Relaxed point defects in MgHg2S3 (Imm2)

Each is one defect in a periodic cell, named by the atoms that it adds and removes. Nearby atoms may have rearranged, and its site needn't be the most stable one. Unless it was free, the lattice is the bulk crystal's, which may come from another functional.

One interstitial S atom (Hg16Mg8S25, charge -2), loosely relaxed in r2SCAN+rVV10:
49
Lattice="8.251 0 -5.7812 -8.251 0 -5.7812 0 12.3126 0" pbc="T T T"
Mg 0.107 12.203 -11.462
Hg 0.105 8.227 -11.412
S -1.028 10.216 -10.647
S -0.004 2.028 -10.205
S 0.078 6.095 -10.026
Hg 2.064 1.495 -8.751
Mg -2.013 6.115 -8.798
Hg -2.009 2.074 -8.656
Mg 2.066 6.071 -8.62
Hg 2.072 9.806 -8.526
Hg -1.95 10.269 -8.344
S 2.063 4 -7.39
S -2.067 4.229 -7.285
S -2.031 7.985 -7.304
S -6.181 0.314 -7.207
S -2.076 0.124 -7.084
S 6.212 0.132 -7.074
S 2.063 7.952 -7.042
S 2.068 12.227 -6.836
Hg -4.19 4.076 -5.862
Hg 0.078 4.245 -5.878
Hg 4.039 4.263 -5.876
Mg -0.045 0.016 -5.689
Mg 4.179 0.016 -5.683
Mg -4.207 12.202 -5.688
Hg -4.257 8.216 -5.613
Hg -0.192 8.399 -5.623
Hg 4.326 8.415 -5.636
S -3.079 10.195 -4.896
S 4.225 2.113 -4.453
S -6.172 11.329 -4.497
S -4.113 2.02 -4.418
S -0.105 2.105 -4.443
S -4.191 6.083 -4.236
S 0.008 6.195 -4.232
S 4.133 6.21 -4.235
S 0.058 10.409 -4.191
S 4.062 10.41 -4.187
Hg 2.061 2.091 -3.172
Mg -2.098 6.127 -3.011
Hg -2.123 2.093 -2.854
Mg 2.071 6.259 -2.934
Hg 2.053 10.463 -2.701
Hg -2.211 10.318 -2.588
S 2.071 4.23 -1.626
S -2.053 4.247 -1.492
S -2.091 8.021 -1.543
S 2.06 8.182 -1.454
Hg 0.079 4.086 -0.085

One interstitial S atom (Hg16Mg8S25), relaxed in r2SCAN+rVV10:
49
Lattice="8.251 0 -5.7812 -8.251 0 -5.7812 0 12.3126 0" pbc="T T T"
Hg 0.015 4.13 -11.392
Hg 0.014 8.266 -11.404
S 0.073 1.966 -10.111
S 0.096 10.428 -10.116
S 0.079 6.201 -9.935
Hg -2.054 1.979 -8.746
Mg -2.028 6.188 -8.715
Hg -2.012 10.409 -8.731
Hg 2.12 2.092 -8.551
Mg 2.101 6.189 -8.581
Hg 2.154 10.233 -8.569
S -1.962 4.17 -7.363
S -1.949 8.211 -7.37
S -6.173 0.047 -7.097
S -2.095 0.042 -7.089
S 2.059 0.015 -7.057
S 1.961 4.207 -7.131
S 6.237 4.221 -7.127
S 1.98 8.16 -7.114
S 6.237 8.187 -7.135
S 6.178 0.053 -7.05
Hg -4.144 3.974 -6.24
Hg -4.131 8.434 -6.245
Mg -4.138 0.045 -5.756
Mg -0.03 0.04 -5.813
Mg 4.115 0.037 -5.763
Hg 4.093 4.193 -5.759
Hg 4.117 8.21 -5.732
Hg -0.075 4.13 -5.613
Hg -0.073 8.262 -5.614
S -4.16 2.01 -4.383
S 4.093 2.027 -4.367
S -4.132 10.384 -4.391
S 4.122 10.372 -4.352
S -0.12 1.963 -4.331
S -0.106 10.428 -4.333
S -0.107 6.195 -4.148
S 4.112 6.192 -4.146
S -4.144 5.148 -3.945
S -4.137 7.256 -3.944
Hg 1.987 2.007 -2.947
Mg 2.003 6.205 -2.927
Hg 2.005 10.404 -2.95
Hg -2.19 2.128 -2.792
Mg -2.132 6.203 -2.8
Hg -2.164 10.3 -2.78
S 1.918 4.19 -1.569
S 1.926 8.221 -1.57
Mg 0.021 0.043 -0.03

One interstitial S atom (Hg16Mg8S25, charge +2), loosely relaxed in r2SCAN+rVV10:
49
Lattice="8.251 0 -5.7812 -8.251 0 -5.7812 0 12.3126 0" pbc="T T T"
Hg 0.222 8.13 -10.997
S -0.01 1.993 -10.086
S -0.015 10.428 -10.132
S 0.194 5.939 -9.891
Mg -1.947 6.09 -8.752
Hg -2.128 10.47 -8.768
Hg -2.045 2 -8.583
Hg 2.003 2.177 -8.593
Mg 2.171 6.321 -8.541
Hg 1.914 10.427 -8.372
S -1.809 8.159 -7.456
S 6.104 4.132 -7.222
S -2.01 4.189 -7.232
S 2.235 4.275 -7.234
S 6.15 0.12 -7.069
Hg -4.149 8.043 -7.14
S 1.942 8.238 -7.094
S -6.181 0.009 -7.039
S 2.035 0.152 -6.989
S -2.088 12.285 -7.014
S 6.378 7.872 -6.862
Hg -4.104 3.67 -6.044
Hg 0.137 4.072 -5.864
Mg 8.246 0.082 -5.779
Hg 8.181 4.031 -5.815
Hg 4.072 8.088 -5.755
Mg -4.124 12.176 -5.723
Mg -0.041 12.297 -5.71
Mg 4.107 12.307 -5.722
Hg 4.14 4.02 -5.562
Hg -0.101 8.234 -5.425
S -4.804 9.972 -4.701
S 0.03 2.01 -4.38
S 4.029 10.279 -4.371
S -4.175 1.883 -4.317
S 4.122 1.912 -4.238
S -0.091 6.04 -4.235
S -4.06 6.718 -4.213
S -0.284 10.399 -4.197
S 4.136 6.111 -4.112
S -3.359 8.702 -4.073
Hg -2.034 2.131 -2.978
Mg 1.969 6.083 -2.981
Hg 1.92 10.431 -2.952
Hg 2.012 2.03 -2.809
Mg -2.038 6.124 -2.795
Hg -1.766 10.122 -1.997
S 1.754 8.114 -1.625
S 2.039 4.202 -1.441

One interstitial S atom (Hg16Mg8S25, charge +4), loosely relaxed in r2SCAN+rVV10:
49
Lattice="8.251 0 -5.7812 -8.251 0 -5.7812 0 12.3126 0" pbc="T T T"
Hg 0.042 3.957 -11.497
S -0.285 10.198 -10.421
S -0.04 1.895 -10.067
S 0.066 6.036 -9.889
Hg 1.269 10.966 -8.804
Hg 1.992 2.446 -8.706
Mg -2.036 6.055 -8.66
Mg 2.195 6.161 -8.686
Hg -2.139 2.019 -8.635
Hg -2.148 10.471 -8.571
S 4.133 9.506 -8.009
S 2.447 8.431 -7.548
S -2.073 8.165 -7.409
S 2.048 0.196 -7.193
S 6.202 0.2 -7.184
S -2.033 4.11 -7.234
S 2.056 4.334 -7.112
S 6.201 4.344 -7.115
S -6.136 0.022 -6.955
S -2.115 0.007 -6.955
Hg -4.127 7.715 -5.965
Mg 4.122 12.2 -5.99
Hg -4.12 3.807 -5.876
Mg 0.04 0.045 -5.837
Hg 4.132 3.719 -5.833
Hg -0.042 3.958 -5.714
Hg -0.501 7.944 -5.556
Mg -4.126 12.269 -5.587
Hg -7.746 7.925 -5.548
Hg 4.127 8.059 -4.923
S 0.292 10.208 -4.636
S 4.106 1.728 -4.367
S 4.118 10.375 -4.402
S 0.003 1.894 -4.284
S -4.107 5.926 -4.285
S -4.104 9.918 -4.259
S -4.142 1.922 -4.219
S 4.137 5.831 -4.163
S -0.038 6.048 -4.124
Hg -1.266 10.983 -3.028
Hg 2.086 2.039 -2.856
Hg -2.046 2.447 -2.92
Mg 2.056 6.059 -2.884
Mg -2.158 6.179 -2.904
Hg 2.142 10.474 -2.773
S -2.436 8.435 -1.751
S 2.073 8.165 -1.622
S 2.039 4.123 -1.445
Mg -0.037 0.041 -0.051

One interstitial S atom (Hg16Mg8S25, charge -1, atomic moments summing to 0.7 μB), loosely relaxed in r2SCAN+rVV10:
49
Lattice="8.251 0 -5.7812 -8.251 0 -5.7812 0 12.3126 0" pbc="T T T"
Hg 0.051 8.234 -11.472
S -0.694 10.341 -10.407
S 0.024 2.029 -10.176
S 0.06 6.153 -9.992
Hg 2.051 1.617 -8.685
Hg -2.039 2.062 -8.688
Mg -2.021 6.13 -8.741
Mg 2.082 6.085 -8.638
Hg 2.072 9.784 -8.479
Hg -2.137 10.308 -8.354
S 2.069 4.027 -7.378
S -2.084 4.206 -7.279
S -2.055 8.048 -7.274
S -2.101 0.135 -7.065
S 6.22 0.16 -7.075
S 2.071 7.919 -7.003
S 2.062 12.177 -6.952
Hg 0.054 4.223 -5.891
Hg 4.073 4.226 -5.884
Mg -8.152 0.021 -5.79
Mg 4.16 0.028 -5.752
Hg -8.202 4.14 -5.8
Hg -4.179 4.114 -5.813
Mg -4.235 12.302 -5.778
Mg -0.034 0.025 -5.748
Hg -4.162 8.217 -5.676
Hg -0.166 8.306 -5.616
Hg 4.299 8.291 -5.621
S -6.208 10.998 -4.698
S -3.448 10.319 -4.59
S -0.079 2.085 -4.465
S 4.198 2.083 -4.462
S -4.167 2.011 -4.398
S 0.027 10.393 -4.286
S 4.104 10.389 -4.297
S -4.15 6.127 -4.215
S 0.015 6.159 -4.215
S 4.143 6.156 -4.206
Hg 2.056 2.174 -3.133
Mg -2.068 6.132 -2.965
Hg -2.107 2.089 -2.921
Mg 2.076 6.239 -2.913
Hg 2.068 10.375 -2.803
Hg -1.988 10.321 -2.556
S 2.06 4.232 -1.564
S 2.062 0.251 -1.52
S -2.036 4.215 -1.494
S -2.053 8.048 -1.497
S 2.074 8.182 -1.459

One interstitial S atom (Hg16Mg8S25, charge +1, atomic moments summing to 0.7 μB), relaxed in r2SCAN+rVV10:
49
Lattice="8.251 0 -5.7812 -8.251 0 -5.7812 0 12.3126 0" pbc="T T T"
Hg -0.02 4.122 -11.397
Hg -0.017 8.276 -11.409
S 0.044 1.968 -10.118
S 0.067 10.425 -10.119
S 0.037 6.201 -9.952
Hg -2.054 1.975 -8.719
Mg -2.047 6.199 -8.696
Hg -2.025 10.403 -8.719
Hg 2.085 2.097 -8.578
Mg 2.015 6.19 -8.573
Hg 2.113 10.273 -8.576
S -1.955 4.184 -7.33
S -1.957 8.205 -7.32
S 2.002 4.205 -7.153
S 6.208 4.215 -7.153
S 6.205 8.187 -7.155
S -6.184 0.048 -7.08
S -2.09 0.037 -7.077
S 2.066 0.034 -7.074
S 6.162 0.044 -7.071
S 2.008 8.173 -7.15
Hg -4.137 3.77 -6.304
Hg -4.148 8.626 -6.302
Mg -4.138 0.041 -5.767
Mg -0.016 0.042 -5.816
Mg 4.113 0.041 -5.762
Hg 4.101 4.183 -5.711
Hg 4.106 8.218 -5.701
Hg -0.034 4.116 -5.625
Hg -0.029 8.272 -5.62
S -4.156 2.018 -4.387
S -4.137 10.377 -4.387
S -0.104 1.969 -4.336
S 4.096 2.022 -4.347
S -0.081 10.425 -4.339
S 4.115 10.377 -4.342
S -0.053 6.193 -4.173
S 4.115 6.196 -4.144
S -4.129 5.177 -3.93
S -4.133 7.214 -3.937
Hg 1.986 1.999 -2.936
Mg 2.028 6.195 -2.91
Hg 2.009 10.414 -2.932
Hg -2.158 2.108 -2.797
Mg -2.029 6.202 -2.791
Hg -2.129 10.296 -2.8
S 1.921 4.19 -1.53
S 1.92 8.209 -1.545
Mg -0.004 0.04 -0.035

One interstitial S atom (Hg16Mg8S25, charge +3, atomic moments summing to 0.6 μB), loosely relaxed in r2SCAN+rVV10:
49
Lattice="8.251 0 -5.7812 -8.251 0 -5.7812 0 12.3126 0" pbc="T T T"
Hg 0.046 3.967 -11.514
Hg 0.382 8.061 -11.268
S -0.151 10.299 -10.298
S -0.043 1.896 -10.121
S 0.049 6.048 -9.939
Hg 1.949 10.783 -9.095
Hg -2.127 2.102 -8.709
Hg 2.045 2.157 -8.716
Mg 2.179 6.067 -8.73
Mg -2.014 6.065 -8.65
Hg -1.942 10.458 -8.476
S 4.17 9.065 -7.465
S -1.99 8.152 -7.37
S 2.39 8.138 -7.284
S 2.11 0.023 -7.197
S 6.155 0.003 -7.199
S -2.053 4.141 -7.236
S 2.021 4.192 -7.236
S 5.886 8.058 -7.218
S -6.237 0.169 -7.058
S -2.016 0.135 -7.047
Hg 4.134 3.856 -5.963
Mg 0.091 0.03 -5.885
Mg -4.133 0.083 -5.885
Hg -4.115 8.098 -5.936
Mg 4.132 12.213 -5.891
Hg -4.126 4.024 -5.8
Hg -0.041 3.967 -5.759
Hg -0.372 8.079 -5.488
S -4.146 10.322 -4.595
Hg 4.111 8.192 -4.471
S 0.143 10.308 -4.503
S 0.01 1.9 -4.355
S 4.118 1.872 -4.429
S -4.128 1.962 -4.357
S -4.111 6.142 -4.336
S -0.021 6.05 -4.183
S 4.13 5.868 -4.132
S 4.104 10.509 -4.13
Hg -1.994 10.825 -3.375
Hg 2.086 2.133 -2.959
Mg -2.143 6.048 -2.965
Hg -2.067 2.147 -2.913
Mg 2.025 6.062 -2.866
Hg 1.908 10.462 -2.651
S 2.001 8.149 -1.584
S -2.003 4.188 -1.453
S 2.048 4.143 -1.447
Mg -0.078 0.031 -0.097
